Relaxed structures from a DFT study of the gas-phase oxidative addition IrCl(CO)3 + NH3 → IrH(NH2)Cl(CO)3

They can include metastable forms and fragments. Learned potentials proposed many of the starting structures.

A free molecule (3 C, 1 Cl, 3 H, 1 Ir, 1 N and 3 O atoms, singlet), relaxed in ωB97X-D3(BJ):
12
pbc="F F F"
Ir -0.149 -0.145 -0.2
C -1.513 -1.198 -1.091
O -2.322 -1.806 -1.601
C -1.31 1.346 0.232
O -1.932 2.244 0.518
C 1.334 -1.406 -0.498
O 2.234 -2.071 -0.625
Cl -0.643 -1.176 1.943
H 0.262 0.595 -1.55
N 1.382 0.88 0.731
H 1.468 1.838 0.413
H 1.187 0.899 1.727

The reactants' complex (3 C, 1 Cl, 3 H, 1 Ir, 1 N and 3 O atoms, singlet), relaxed in ωB97X-D3(BJ):
12
pbc="F F F"
Ir 0.303 0.046 -0.464
C 0.626 -1.792 -0.506
O 0.82 -2.918 -0.525
C 2.132 0.443 -0.007
O 3.226 0.719 0.159
C -0.857 -0.039 -2
O -1.466 -0.037 -2.965
Cl -0.072 2.399 -0.474
N -1.029 0.226 1.488
H -1.924 -0.247 1.449
H -0.569 -0.031 2.354
H -1.19 1.231 1.49
